Relaxed structures from a DFT study of Zr(NMe2)4 adsorbed on 4H-SiC(0001), with one OH on each top Si atom

They can include metastable forms and reference structures, such as a clean host or a free molecule. Learned potentials proposed many of the starting structures, and made any amorphous part.

A slab (C56H48N4O12Si48Zr), relaxed in r2SCAN+rVV10 with the first 36 atoms held:
169
Lattice="10.6518 0 0 -5.3259 9.2248 0 0 0 35" pbc="T T F"
H 0 0 5
H 5.326 0 5
H 2.663 1.538 5
H 7.989 1.538 5
H 0 3.075 5
H 5.326 3.075 5
H -2.663 4.613 5
H 2.663 4.613 5
H 0 6.15 5
H 5.326 6.15 5
H -2.663 7.688 5
H 2.663 7.688 5
C 0 0 6.098
C 5.326 0 6.098
C 2.663 1.537 6.098
C 7.989 1.537 6.098
C 0 3.075 6.098
C 5.326 3.075 6.098
C -2.663 4.612 6.098
C 2.663 4.612 6.098
C 0 6.15 6.098
C 5.326 6.15 6.098
C -2.663 7.687 6.098
C 2.663 7.687 6.098
Si 3.551 0 6.729
Si 8.877 0 6.729
Si 0.888 1.537 6.729
Si 6.213 1.537 6.729
Si -1.775 3.075 6.729
Si 3.551 3.075 6.729
Si 0.888 4.612 6.729
Si 6.213 4.612 6.729
Si -1.775 6.15 6.729
Si 3.551 6.15 6.729
Si -4.438 7.687 6.729
Si 0.888 7.687 6.729
C 3.551 0.001 8.617
C 8.877 0.002 8.615
C 0.888 1.54 8.617
C 6.213 1.534 8.617
C -1.775 3.076 8.618
C 3.553 3.076 8.616
C 0.888 4.613 8.616
C 6.215 4.61 8.618
C -1.776 6.149 8.619
C 3.552 6.152 8.615
C -4.436 7.686 8.615
C 0.886 7.685 8.618
Si 0.002 -0.001 9.241
Si 2.664 1.54 9.245
Si 7.988 1.539 9.247
Si -0.001 3.078 9.248
Si 5.329 3.071 9.247
Si 2.663 4.614 9.242
Si 5.328 6.149 9.243
Si -2.661 7.688 9.247
Si 2.662 7.69 9.243
Si 0 9.222 9.249
Si -2.662 4.612 9.251
Si -0.002 6.146 9.251
C 2.664 1.543 11.128
C 7.989 1.542 11.131
C -0.002 3.079 11.133
C 5.33 3.068 11.13
C -2.663 4.614 11.14
C 2.663 4.616 11.12
C -0.003 6.143 11.137
C 5.329 6.147 11.125
C -2.659 7.691 11.131
C 2.661 7.694 11.122
C -5.323 9.221 11.119
C 0 9.219 11.134
Si 4.436 7.685 11.748
Si 1.777 0.006 11.758
Si 7.102 0.007 11.768
Si -0.884 1.533 11.754
Si 4.439 1.531 11.766
Si 1.775 3.083 11.76
Si 7.103 3.078 11.779
Si -0.893 4.61 11.789
Si 4.438 4.604 11.751
Si -3.547 6.155 11.764
Si 1.776 6.156 11.758
Si -0.884 7.679 11.775
C -0.876 1.523 13.628
C 4.444 4.595 13.633
C 1.783 6.166 13.636
C 4.439 7.679 13.635
C 1.783 0.016 13.65
C 7.106 0.018 13.661
C 4.441 1.521 13.658
C 1.78 3.095 13.652
C 7.104 3.085 13.682
C -0.896 4.6 13.708
C -3.544 6.166 13.657
C -0.879 7.667 13.672
Si 2.678 4.637 14.246
Si 5.325 6.138 14.218
Si -5.315 9.21 14.24
Si 2.671 1.558 14.258
Si 8.011 1.551 14.285
Si 0.01 3.049 14.263
Si 5.326 3.058 14.276
Si 7.977 4.627 14.303
Si 0.025 6.133 14.309
Si -2.65 7.707 14.263
Si 2.673 7.703 14.254
Si 0.013 9.209 14.272
O 8.235 1.519 15.887
O 2.75 1.636 15.914
O 0.072 2.915 15.919
O 5.33 3.025 15.924
O 2.754 4.73 15.897
O 0.255 6.091 15.915
O 5.407 6.062 15.867
O -2.575 7.79 15.919
O 2.789 7.768 15.908
O -5.218 9.122 15.895
O 0.094 9.143 15.925
O 7.842 4.724 15.981
H -0.63 2.301 16.205
H 1.978 5.223 16.226
H 6.99 5.193 16.167
H 1.962 2.057 16.293
H 4.551 2.562 16.273
H 4.636 5.62 16.259
H 1.981 8.13 16.306
H -3.371 8.201 16.294
H -0.702 8.745 16.309
H 4.609 8.78 16.278
H 7.933 2.042 16.706
H -0.355 5.826 16.713
H 5.967 7.545 17.991
H 8.819 0.45 18.151
H 6.365 1.098 18.208
H 4.7 4.214 18.229
H 1.305 5.086 18.2
N -0.75 5.607 18.235
H 4.256 5.919 18.238
H -1.267 7.648 18.224
H -0.617 1.718 18.315
N 8.034 2.404 18.305
H 0.215 3.734 18.433
H 0.456 7.333 18.399
Zr -2.584 4.517 18.523
C 9.039 1.408 18.643
H 5.979 2.749 18.65
N 6.304 5.542 18.566
C 0.368 4.787 18.692
C 4.911 5.171 18.708
C -0.544 6.977 18.69
H -3.114 7.242 18.75
C 6.727 1.962 18.784
C 6.479 6.966 18.773
H 9.078 1.22 19.724
H 6.084 7.293 19.748
H 0.527 4.869 19.774
H 4.609 5.108 19.765
H -0.627 7.068 19.783
H 6.752 1.698 19.85
H -0.793 3.165 20.589
N -2.479 4.439 20.594
H 6.498 5.61 21.081
C -1.479 3.65 21.285
C 7.284 5.036 21.568
H 8.709 2.86 21.897
H -0.873 4.266 21.969
H 6.804 4.268 22.195
H -2.828 5.708 22.254

A slab (C56H48N4O12Si48Zr), relaxed in r2SCAN+rVV10 with the first 36 atoms held:
169
Lattice="10.6518 0 0 -5.3259 9.2248 0 0 0 35" pbc="T T F"
H 0 0 5
H 5.326 0 5
H 2.663 1.538 5
H 7.989 1.538 5
H 0 3.075 5
H 5.326 3.075 5
H -2.663 4.613 5
H 2.663 4.613 5
H 0 6.15 5
H 5.326 6.15 5
H -2.663 7.688 5
H 2.663 7.688 5
C 0 0 6.098
C 5.326 0 6.098
C 2.663 1.537 6.098
C 7.989 1.537 6.098
C 0 3.075 6.098
C 5.326 3.075 6.098
C -2.663 4.612 6.098
C 2.663 4.612 6.098
C 0 6.15 6.098
C 5.326 6.15 6.098
C -2.663 7.687 6.098
C 2.663 7.687 6.098
Si 3.551 0 6.729
Si 8.877 0 6.729
Si 0.888 1.537 6.729
Si 6.213 1.537 6.729
Si -1.775 3.075 6.729
Si 3.551 3.075 6.729
Si 0.888 4.612 6.729
Si 6.213 4.612 6.729
Si -1.775 6.15 6.729
Si 3.551 6.15 6.729
Si -4.438 7.687 6.729
Si 0.888 7.687 6.729
C 8.877 -0.001 8.617
C 0.885 1.54 8.618
C 6.215 1.538 8.614
C -1.776 3.076 8.619
C 3.551 3.073 8.615
C 0.887 4.612 8.616
C 6.215 4.614 8.618
C -1.776 6.149 8.618
C 3.553 6.149 8.616
C -4.438 7.69 8.617
C 0.888 7.685 8.617
C -1.776 9.223 8.616
Si 0 0.003 9.249
Si 5.327 0.001 9.24
Si 2.661 1.534 9.243
Si 7.99 1.537 9.246
Si 5.328 3.076 9.243
Si 2.663 4.611 9.241
Si -0.001 6.147 9.248
Si 5.329 6.154 9.247
Si -2.664 7.686 9.248
Si 2.664 7.685 9.245
Si -0.002 3.078 9.251
Si -2.662 4.613 9.252
C 0 0.006 11.135
C 5.329 0.004 11.118
C 2.66 1.53 11.123
C 7.992 1.535 11.13
C -0.003 3.082 11.138
C 5.328 3.078 11.124
C -2.663 4.612 11.141
C 2.663 4.608 11.12
C -0.002 6.146 11.133
C 5.33 6.157 11.13
C -2.664 7.682 11.132
C 2.664 7.682 11.127
Si 4.436 1.54 11.747
Si 4.438 4.621 11.749
Si -0.885 1.546 11.775
Si 1.776 3.068 11.758
Si 7.105 3.07 11.763
Si -0.893 4.616 11.789
Si -3.55 6.147 11.781
Si 1.775 6.141 11.759
Si -0.885 7.692 11.754
Si 4.438 7.694 11.766
Si -3.55 9.217 11.771
Si 1.777 9.219 11.757
C 4.439 1.547 13.634
C 1.782 3.059 13.638
C 4.443 4.629 13.629
C -0.876 7.703 13.627
C 1.783 9.209 13.647
C -0.881 1.557 13.671
C 7.108 3.06 13.656
C -0.896 4.627 13.708
C 1.781 6.13 13.65
C 7.104 6.141 13.687
C 4.441 7.704 13.659
C -3.546 9.206 13.667
Si 5.338 0.016 14.238
Si 5.325 3.089 14.216
Si 2.679 4.588 14.243
Si 0.012 0.016 14.274
Si 2.673 1.522 14.256
Si 8.001 1.518 14.263
Si 0.023 3.092 14.303
Si 7.977 4.598 14.305
Si 0.012 6.178 14.261
Si 5.326 6.166 14.276
Si -2.637 7.674 14.295
Si 2.672 7.667 14.256
O 0.088 0.084 15.926
O 5.439 0.112 15.892
O 8.065 1.433 15.918
O 2.792 1.46 15.91
O 0.244 3.126 15.914
O 5.403 3.169 15.865
O 2.769 4.501 15.896
O 5.323 6.188 15.924
O 0.078 6.318 15.916
O 2.747 7.588 15.912
O -2.394 7.684 15.894
O 7.855 4.492 15.984
H 4.624 3.607 16.248
H 1.998 4.019 16.247
H 7.008 4.018 16.176
H -0.641 6.916 16.199
H 4.62 0.475 16.27
H 9.932 0.459 16.312
H 7.258 1.028 16.278
H 1.987 1.098 16.312
H 4.513 6.594 16.273
H 1.942 7.195 16.288
H -0.342 3.476 16.672
H -2.753 7.204 16.741
H 5.219 1.94 18.029
H 4.448 4.328 18.115
H 0.863 5.282 18.102
H -1.328 8.374 18.121
H 1.441 3.619 18.226
H 5.821 7.381 18.19
H -0.168 1.772 18.267
N -0.656 3.834 18.261
N -2.796 6.851 18.268
H 6.898 1.559 18.416
H -3.734 8.738 18.356
Zr -2.57 4.735 18.532
H -0.692 6.789 18.534
H 8.804 2.128 18.633
N 6.394 3.594 18.584
C 0.675 4.323 18.586
C 6.056 2.195 18.692
C -1.542 7.464 18.699
C -3.909 7.7 18.675
C -0.823 2.485 18.79
C 5.245 4.433 18.866
H 5.524 5.492 18.877
H 5.758 1.934 19.72
H 0.831 4.423 19.668
H 4.806 4.205 19.848
H -4.046 7.701 19.766
H -1.557 7.732 19.763
H -0.608 2.43 19.867
N -2.418 4.754 20.604
H -0.585 5.809 20.618
H 6.517 3.641 21.085
C -1.296 5.348 21.305
C 7.352 4.138 21.573
H -0.747 4.596 21.893
H -1.624 6.127 22.012
H 7.886 3.387 22.177
H 6.946 4.878 22.281

A slab (C56H48N4O12Si48Zr), relaxed in r2SCAN+rVV10 with the first 36 atoms held:
169
Lattice="10.6518 0 0 -5.3259 9.2248 0 0 0 35" pbc="T T F"
H 0 0 5
H 5.326 0 5
H 2.663 1.538 5
H 7.989 1.538 5
H 0 3.075 5
H 5.326 3.075 5
H -2.663 4.613 5
H 2.663 4.613 5
H 0 6.15 5
H 5.326 6.15 5
H -2.663 7.688 5
H 2.663 7.688 5
C 0 0 6.098
C 5.326 0 6.098
C 2.663 1.537 6.098
C 7.989 1.537 6.098
C 0 3.075 6.098
C 5.326 3.075 6.098
C -2.663 4.612 6.098
C 2.663 4.612 6.098
C 0 6.15 6.098
C 5.326 6.15 6.098
C -2.663 7.687 6.098
C 2.663 7.687 6.098
Si 3.551 0 6.729
Si 8.877 0 6.729
Si 0.888 1.537 6.729
Si 6.213 1.537 6.729
Si -1.775 3.075 6.729
Si 3.551 3.075 6.729
Si 0.888 4.612 6.729
Si 6.213 4.612 6.729
Si -1.775 6.15 6.729
Si 3.551 6.15 6.729
Si -4.438 7.687 6.729
Si 0.888 7.687 6.729
C 8.878 0.003 8.615
C 0.886 1.54 8.618
C 6.213 1.534 8.617
C -1.777 3.077 8.619
C 3.553 3.073 8.614
C 0.887 4.612 8.616
C 6.216 4.612 8.619
C -1.776 6.15 8.619
C 3.553 6.151 8.614
C -4.437 7.687 8.618
C 0.887 7.684 8.616
C -1.776 9.223 8.617
Si 0.002 0 9.246
Si 2.662 1.537 9.242
Si 7.989 1.539 9.246
Si -0.003 3.079 9.249
Si 5.329 3.073 9.245
Si 2.665 4.611 9.237
Si 5.329 6.149 9.246
Si 2.665 7.69 9.24
Si -0.001 9.219 9.246
Si -2.661 4.614 9.254
Si -0.003 6.147 9.25
Si -2.662 7.686 9.252
C 2.661 1.538 11.123
C 7.988 1.54 11.13
C -0.005 3.08 11.136
C 5.33 3.072 11.128
C -2.66 4.617 11.145
C 2.665 4.611 11.111
C -0.004 6.145 11.134
C 5.329 6.148 11.13
C -2.662 7.685 11.141
C 2.665 7.693 11.116
C -5.322 9.223 11.13
C -0.002 9.216 11.128
Si 4.438 1.53 11.749
Si 1.779 6.152 11.742
Si 1.78 0.002 11.766
Si 7.099 0 11.757
Si -0.887 1.536 11.759
Si 1.774 3.081 11.752
Si 7.106 3.079 11.77
Si -0.887 4.616 11.8
Si 4.436 4.61 11.753
Si -3.551 6.151 11.78
Si -0.885 7.677 11.784
Si 4.437 7.684 11.757
C 7.1 0 13.65
C 4.44 1.523 13.631
C 9.769 1.526 13.647
C 1.777 3.087 13.638
C 4.442 4.601 13.642
C 1.795 6.153 13.597
C 4.444 7.677 13.647
C 1.788 0.008 13.667
C 7.111 3.077 13.671
C -0.884 4.611 13.719
C -3.549 6.152 13.685
C -0.882 7.669 13.684
Si 2.678 1.561 14.243
Si 5.326 3.057 14.231
Si 2.667 4.631 14.237
Si 2.668 7.675 14.242
Si 5.335 9.207 14.245
Si 8.001 1.525 14.252
Si 0.014 3.055 14.267
Si -2.661 4.615 14.314
Si 0.061 6.146 14.347
Si 5.324 6.133 14.273
Si -2.649 7.688 14.28
Si 0.005 9.214 14.259
O 5.398 0.023 15.916
O 8.129 1.505 15.905
O 2.781 1.67 15.899
O 0.132 2.893 15.917
O 5.37 3.022 15.876
O 2.675 4.708 15.893
O 5.333 6.076 15.934
O 0.329 6.159 15.92
O 2.715 7.668 15.895
O -5.234 9.124 15.896
O 7.921 4.611 15.995
O -2.627 7.719 15.954
H 1.835 5.159 16.164
H 1.852 7.341 16.229
H 2.002 2.129 16.258
H -0.59 2.361 16.282
H 4.559 2.646 16.256
H 7.132 4.132 16.324
H 4.494 5.711 16.263
H -3.458 8.095 16.307
H 4.654 8.679 16.291
H -0.744 8.918 16.318
H 7.339 1.177 16.356
H -0.634 6.049 17.121
H 1.8 0.483 17.827
H 6.073 2.163 17.979
H -1.194 3.859 18.067
N -0.954 5.954 18.138
H 4.319 4.058 18.153
H 0.475 4.395 18.155
H 7.76 2.586 18.268
Zr -3.217 5.979 18.337
H 4.396 7.457 18.294
N 6.421 4.196 18.411
N -4.179 7.796 18.448
H -0.296 7.934 18.441
H 4.863 9.151 18.392
C -0.534 4.596 18.527
H -2.257 8.672 18.474
C 6.736 2.799 18.581
C -3.31 8.951 18.59
C 5.07 4.493 18.83
H 4.889 5.576 18.835
H 0.919 6.7 18.771
C 5.103 8.146 18.763
C -0.146 6.942 18.866
H 1.918 0.208 19.574
H 6.624 2.482 19.63
H -0.556 4.49 19.611
H 4.916 8.151 19.849
H 4.869 4.139 19.853
H -0.423 6.952 19.922
N -2.957 5.932 20.4
H 8.048 3.85 20.477
H -3.289 7.96 20.855
C -2.695 4.711 21.136
C -3.023 7.028 21.343
H -1.764 4.782 21.721
H 7.151 4.499 21.857
H -2.064 7.179 21.867
H -3.773 6.829 22.124

A slab (C56H48N4O12Si48Zr), relaxed in r2SCAN+rVV10 with the first 36 atoms held:
169
Lattice="10.6518 0 0 -5.3259 9.2248 0 0 0 35" pbc="T T F"
H 0 0 5
H 5.326 0 5
H 2.663 1.538 5
H 7.989 1.538 5
H 0 3.075 5
H 5.326 3.075 5
H -2.663 4.613 5
H 2.663 4.613 5
H 0 6.15 5
H 5.326 6.15 5
H -2.663 7.688 5
H 2.663 7.688 5
C 0 0 6.098
C 5.326 0 6.098
C 2.663 1.537 6.098
C 7.989 1.537 6.098
C 0 3.075 6.098
C 5.326 3.075 6.098
C -2.663 4.612 6.098
C 2.663 4.612 6.098
C 0 6.15 6.098
C 5.326 6.15 6.098
C -2.663 7.687 6.098
C 2.663 7.687 6.098
Si 3.551 0 6.729
Si 8.877 0 6.729
Si 0.888 1.537 6.729
Si 6.213 1.537 6.729
Si -1.775 3.075 6.729
Si 3.551 3.075 6.729
Si 0.888 4.612 6.729
Si 6.213 4.612 6.729
Si -1.775 6.15 6.729
Si 3.551 6.15 6.729
Si -4.438 7.687 6.729
Si 0.888 7.687 6.729
C 3.55 0 8.618
C 8.877 0.003 8.614
C 0.887 1.54 8.618
C 6.214 1.534 8.617
C -1.776 3.077 8.619
C 3.553 3.074 8.614
C 0.887 4.612 8.616
C 6.216 4.611 8.619
C -1.776 6.15 8.618
C 3.552 6.151 8.615
C -4.437 7.686 8.617
C 0.886 7.684 8.617
Si 0.002 0 9.241
Si 2.663 1.539 9.244
Si 7.988 1.539 9.247
Si 5.328 3.072 9.245
Si 2.664 4.611 9.239
Si 5.328 6.148 9.245
Si -2.662 7.688 9.25
Si 2.663 7.691 9.24
Si -0.001 9.221 9.248
Si -0.002 3.079 9.25
Si -2.661 4.614 9.252
Si -0.003 6.146 9.251
C 2.663 1.542 11.127
C 7.988 1.542 11.133
C -0.004 3.08 11.138
C 5.33 3.069 11.128
C -2.66 4.617 11.142
C 2.664 4.611 11.114
C -0.004 6.143 11.135
C 5.328 6.146 11.13
C -2.66 7.689 11.136
C 2.663 7.695 11.116
C -5.323 9.223 11.121
C -0.002 9.218 11.133
Si 1.778 6.153 11.746
Si 4.436 7.686 11.747
Si 1.778 0.005 11.76
Si 7.098 0.003 11.763
Si -0.884 1.534 11.755
Si 4.438 1.531 11.762
Si 1.773 3.082 11.759
Si 7.102 3.084 11.772
Si -0.89 4.614 11.801
Si 4.435 4.602 11.752
Si -3.546 6.153 11.77
Si -0.883 7.676 11.783
C -0.877 1.522 13.639
C 1.776 3.091 13.649
C 4.441 4.59 13.64
C 1.795 6.159 13.603
C 4.442 7.68 13.635
C 1.783 0.015 13.654
C 7.101 0.009 13.661
C 4.441 1.525 13.65
C 7.106 3.09 13.673
C -0.889 4.609 13.725
C -3.544 6.16 13.67
C -0.879 7.666 13.676
Si 8.003 1.546 14.24
Si 2.669 4.636 14.243
Si 5.322 6.133 14.22
Si 2.671 7.683 14.24
Si -5.316 9.206 14.24
Si 2.673 1.56 14.255
Si 0.01 3.057 14.271
Si 5.329 3.055 14.266
Si -2.664 4.628 14.318
Si -2.646 7.704 14.267
Si 0.002 9.207 14.276
Si 0.058 6.146 14.354
O 2.745 1.643 15.913
O 8.189 1.613 15.874
O 0.075 2.916 15.932
O 5.373 2.995 15.923
O 2.688 4.722 15.897
O 5.387 6.037 15.873
O 0.322 6.14 15.926
O 2.776 7.689 15.894
O -2.618 7.799 15.928
O -5.249 9.111 15.901
O 0.024 9.193 15.927
O 7.839 4.714 16.013
H -0.659 2.35 16.23
H 1.86 5.2 16.161
H 6.985 5.184 16.182
H 4.586 5.63 16.244
H 1.963 2.09 16.276
H 4.595 2.531 16.274
H 1.907 7.466 16.277
H -3.414 8.253 16.252
H -0.753 8.738 16.285
H 4.62 8.665 16.265
H 7.481 2.002 16.408
H -0.442 5.523 17.141
H 9.268 0.997 17.87
H 5.131 7.197 17.988
H 6.884 0.526 18.06
H 0.819 3.885 18.212
N -0.656 5.38 18.179
H 4.391 4.738 18.305
H -1.759 7.179 18.261
H -0.014 7.39 18.31
H -3.836 7.594 18.317
H 5.768 1.799 18.521
N 7.802 2.355 18.564
H -0.738 2.463 18.606
Zr 7.979 4.401 18.576
H 1.41 5.5 18.613
N 6.323 5.576 18.609
C 5.98 6.976 18.646
C 6.747 1.374 18.744
C 9.105 1.724 18.674
C 0.573 4.804 18.744
C -0.836 6.76 18.67
C 5.22 4.737 19.029
H 5.541 3.691 19.132
H 9.226 1.199 19.633
H 5.701 7.29 19.664
H 6.736 0.984 19.773
H 0.443 4.603 19.809
H -0.867 6.777 19.759
H 4.829 5.043 20.011
N -2.34 4.604 20.618
H -3.201 6.521 20.773
H -1.352 2.769 20.944
C -2.748 5.754 21.398
C -1.711 3.638 21.492
H -1.893 6.21 21.925
H -0.851 4.074 22.026
H 7.174 5.473 22.174
H 8.242 3.28 22.264

A slab (C56H48N4O12Si48Zr), relaxed in r2SCAN+rVV10 with the first 36 atoms held:
169
Lattice="10.6518 0 0 -5.3259 9.2248 0 0 0 35" pbc="T T F"
H 0 0 5
H 5.326 0 5
H 2.663 1.538 5
H 7.989 1.538 5
H 0 3.075 5
H 5.326 3.075 5
H -2.663 4.613 5
H 2.663 4.613 5
H 0 6.15 5
H 5.326 6.15 5
H -2.663 7.688 5
H 2.663 7.688 5
C 0 0 6.098
C 5.326 0 6.098
C 2.663 1.537 6.098
C 7.989 1.537 6.098
C 0 3.075 6.098
C 5.326 3.075 6.098
C -2.663 4.612 6.098
C 2.663 4.612 6.098
C 0 6.15 6.098
C 5.326 6.15 6.098
C -2.663 7.687 6.098
C 2.663 7.687 6.098
Si 3.551 0 6.729
Si 8.877 0 6.729
Si 0.888 1.537 6.729
Si 6.213 1.537 6.729
Si -1.775 3.075 6.729
Si 3.551 3.075 6.729
Si 0.888 4.612 6.729
Si 6.213 4.612 6.729
Si -1.775 6.15 6.729
Si 3.551 6.15 6.729
Si -4.438 7.687 6.729
Si 0.888 7.687 6.729
C 8.877 0.002 8.613
C 0.887 1.54 8.618
C 6.215 1.535 8.619
C 3.554 3.074 8.611
C 8.875 3.075 8.62
C 0.886 4.611 8.617
C 6.215 4.612 8.62
C -1.776 6.147 8.615
C 3.552 6.151 8.616
C -4.437 7.689 8.617
C 0.886 7.686 8.619
C -1.775 9.223 8.618
Si -0.002 0.003 9.246
Si 2.665 1.54 9.24
Si 7.991 1.536 9.248
Si 5.327 3.073 9.245
Si 2.664 4.61 9.236
Si -0.004 6.147 9.248
Si 5.328 6.153 9.247
Si -2.661 7.682 9.247
Si 2.664 7.691 9.242
Si -0.004 3.076 9.251
Si -2.661 4.613 9.252
Si -0.001 9.223 9.251
C 0 0.004 11.126
C 5.324 0 11.139
C 2.663 1.541 11.117
C 7.993 1.536 11.135
C -0.008 3.077 11.141
C 5.327 3.073 11.13
C -2.66 4.611 11.144
C 2.662 4.608 11.109
C -0.003 6.146 11.132
C 5.329 6.154 11.131
C -2.659 7.676 11.129
C 2.665 7.695 11.119
Si 4.434 4.617 11.746
Si 1.78 6.151 11.738
Si -3.545 9.221 11.743
Si 7.102 0.002 11.766
Si -0.885 1.534 11.782
Si 4.43 1.538 11.766
Si 1.77 3.076 11.752
Si 7.103 3.07 11.763
Si -0.886 4.616 11.791
Si 7.101 6.145 11.78
Si -0.885 7.681 11.778
Si 4.439 7.695 11.765
C 1.766 3.079 13.643
C 4.435 4.621 13.627
C 1.796 6.153 13.591
C -3.53 9.217 13.597
C 7.105 0.004 13.667
C -0.882 1.533 13.694
C 4.429 1.545 13.672
C 7.104 3.064 13.658
C -0.883 4.62 13.712
C 7.105 6.137 13.694
C -0.874 7.68 13.674
C 4.444 7.699 13.652
Si 2.639 1.53 14.248
Si 5.316 3.095 14.224
Si 2.662 4.626 14.221
Si 2.676 7.673 14.246
Si 7.999 1.529 14.27
Si -0.001 3.076 14.275
Si 7.998 4.595 14.283
Si 0.061 6.164 14.33
Si 5.316 6.163 14.269
Si -2.646 7.697 14.261
Si -5.276 9.205 14.312
Si 0.002 9.223 14.264
O 5.449 0.044 15.918
O 2.461 1.514 15.903
O 5.369 3.228 15.874
O 2.662 4.627 15.88
O 0.325 6.181 15.903
O 5.316 6.171 15.921
O 2.676 7.598 15.901
O -2.618 7.77 15.914
O -5.033 9.165 15.891
O 7.981 1.537 15.971
O 0.002 3.05 15.987
O 7.971 4.412 15.976
H 1.742 0.846 16.086
H 4.629 3.745 16.228
H 7.058 4.122 16.205
H 1.868 5.134 16.167
H 1.801 7.224 16.167
H -3.517 8.025 16.212
H 7.159 1.107 16.275
H 0.886 2.721 16.252
H 4.538 6.633 16.271
H -0.691 9.001 16.368
H 10.154 0.669 16.997
H -0.476 5.407 16.981
H 5.283 1.858 17.856
Zr -1.752 3.05 17.871
H -2.413 6.267 17.885
H 2.941 8.971 17.929
N 9.955 1.001 17.992
N -0.688 5.075 17.972
H 6.527 5.182 18.065
H 5.097 4.18 18.22
H 1.14 0.02 18.269
H 1.263 1.778 18.299
N 6.913 3.114 18.3
H 1.277 4.331 18.281
H 1.124 6.09 18.267
H 6.731 1.013 18.414
C 6.133 1.916 18.545
C -1.557 6.121 18.539
C 0.642 0.934 18.606
C 6.128 4.305 18.572
C 0.644 5.164 18.596
H -1.014 7.071 18.576
H 4.368 8.23 18.628
C 3.794 9.163 18.577
H -1.876 5.843 19.547
H 8.797 0.218 19.582
H 5.748 1.891 19.575
H 6.078 4.523 19.65
H 0.565 0.918 19.689
H 0.562 5.172 19.678
N -1.468 3.042 19.971
H 0.661 3.054 20.063
H 7.155 3.016 20.561
C -0.213 3.049 20.707
C 8.147 3.039 20.99
H -0.137 2.171 21.369
H -0.147 3.93 21.366
H 8.223 3.928 21.638
H 8.253 2.167 21.656

A slab (C56H48N4O12Si48Zr), relaxed in r2SCAN+rVV10 with the first 36 atoms held:
169
Lattice="10.6518 0 0 -5.3259 9.2248 0 0 0 35" pbc="T T F"
H 0 0 5
H 5.326 0 5
H 2.663 1.538 5
H 7.989 1.538 5
H 0 3.075 5
H 5.326 3.075 5
H -2.663 4.613 5
H 2.663 4.613 5
H 0 6.15 5
H 5.326 6.15 5
H -2.663 7.688 5
H 2.663 7.688 5
C 0 0 6.098
C 5.326 0 6.098
C 2.663 1.537 6.098
C 7.989 1.537 6.098
C 0 3.075 6.098
C 5.326 3.075 6.098
C -2.663 4.612 6.098
C 2.663 4.612 6.098
C 0 6.15 6.098
C 5.326 6.15 6.098
C -2.663 7.687 6.098
C 2.663 7.687 6.098
Si 3.551 0 6.729
Si 8.877 0 6.729
Si 0.888 1.537 6.729
Si 6.213 1.537 6.729
Si -1.775 3.075 6.729
Si 3.551 3.075 6.729
Si 0.888 4.612 6.729
Si 6.213 4.612 6.729
Si -1.775 6.15 6.729
Si 3.551 6.15 6.729
Si -4.438 7.687 6.729
Si 0.888 7.687 6.729
C 3.55 0 8.617
C 8.877 0.002 8.616
C 0.887 1.539 8.618
C 6.214 1.535 8.617
C -1.775 3.077 8.618
C 3.552 3.075 8.615
C 0.887 4.611 8.617
C 6.216 4.611 8.617
C -1.776 6.151 8.618
C 3.552 6.15 8.615
C -4.438 7.687 8.617
C 0.887 7.685 8.617
Si 0 0.001 9.246
Si 2.662 1.539 9.245
Si 7.99 1.54 9.247
Si 5.328 3.072 9.243
Si -2.661 4.615 9.25
Si 2.663 4.612 9.242
Si -0.002 6.147 9.249
Si 5.328 6.148 9.245
Si -2.663 7.688 9.249
Si 2.664 7.689 9.241
Si -0.001 9.221 9.245
Si -0.002 3.076 9.251
C 0.001 -0.001 11.129
C 2.662 1.542 11.127
C 7.99 1.542 11.131
C -0.003 3.075 11.138
C 5.329 3.069 11.125
C -2.659 4.618 11.136
C 2.663 4.614 11.12
C -0.001 6.144 11.134
C 5.329 6.146 11.128
C -2.663 7.69 11.135
C 2.664 7.692 11.119
C -0.002 9.218 11.127
Si 1.776 0.007 11.765
Si 7.1 0.003 11.755
Si -0.887 1.534 11.771
Si 4.438 1.531 11.757
Si 1.774 3.082 11.764
Si 7.103 3.084 11.765
Si -0.888 4.61 11.788
Si 4.438 4.604 11.753
Si -3.548 6.153 11.772
Si 1.779 6.155 11.754
Si -0.887 7.679 11.771
Si 4.439 7.683 11.754
C 7.103 0.01 13.642
C 4.442 1.523 13.647
C 4.444 4.593 13.639
C 1.789 6.165 13.63
C 4.445 7.674 13.641
C 1.781 0.018 13.658
C 9.769 1.525 13.668
C 1.778 3.092 13.653
C 7.108 3.094 13.657
C -0.884 4.606 13.697
C -3.543 6.162 13.672
C -0.883 7.672 13.666
Si 5.336 3.057 14.25
Si 2.677 4.634 14.247
Si 5.33 6.131 14.245
Si 2.677 7.702 14.246
Si 7.993 1.55 14.253
Si 2.675 1.561 14.26
Si 0.013 3.06 14.291
Si -2.653 4.627 14.302
Si 0.031 6.146 14.298
Si -2.651 7.707 14.269
Si -5.315 9.205 14.261
Si 0.012 9.211 14.255
O 2.769 1.647 15.914
O 8.035 1.602 15.895
O 0.182 2.998 15.925
O 5.419 2.982 15.903
O 2.772 4.734 15.9
O 5.381 6.04 15.893
O 0.293 6.134 15.895
O -2.574 7.795 15.923
O 2.8 7.796 15.899
O -5.223 9.097 15.913
O 0.103 9.172 15.909
O -2.637 4.672 15.975
H 1.971 5.172 16.246
H 7.211 1.95 16.27
H 1.973 2.059 16.292
H 4.608 2.617 16.293
H 7.15 4.957 16.338
H 4.56 5.663 16.254
H 1.982 8.131 16.3
H -3.387 8.176 16.297
H 4.615 8.722 16.291
H -0.715 8.842 16.313
H -0.58 2.796 16.511
H -0.285 6.171 16.752
H 5.905 6.902 18.018
H 0.201 1.128 18.101
H 4.655 4.657 18.139
H 8.317 0.933 18.2
H 1.546 6.262 18.212
H -1.591 8.045 18.242
N -0.571 6.202 18.313
H 0.164 8.181 18.369
N -1.17 2.689 18.469
H 0.937 2.669 18.531
H 0.872 4.665 18.505
N 6.68 5.023 18.633
C 0.086 2.017 18.736
H 7.409 2.345 18.702
H 5.566 3.242 18.654
Zr -1.959 4.609 18.676
C 0.744 5.727 18.743
C -0.708 7.599 18.701
C 8.371 1.826 18.835
C 5.44 4.311 18.827
C 6.505 6.454 18.821
H -3.178 6.968 18.818
H 0.154 1.687 19.784
H 0.906 5.865 19.82
H 6.025 6.686 19.784
H -0.783 7.714 19.792
H 8.426 1.514 19.889
H 5.057 4.449 19.851
N -1.858 4.619 20.741
H 0.097 3.822 20.752
H 6.865 5.318 21.192
C -0.689 4.13 21.444
C -2.876 4.999 21.695
H -0.934 3.262 22.075
H -0.263 4.898 22.109
H -2.539 5.821 22.346
H 7.518 4.158 22.358
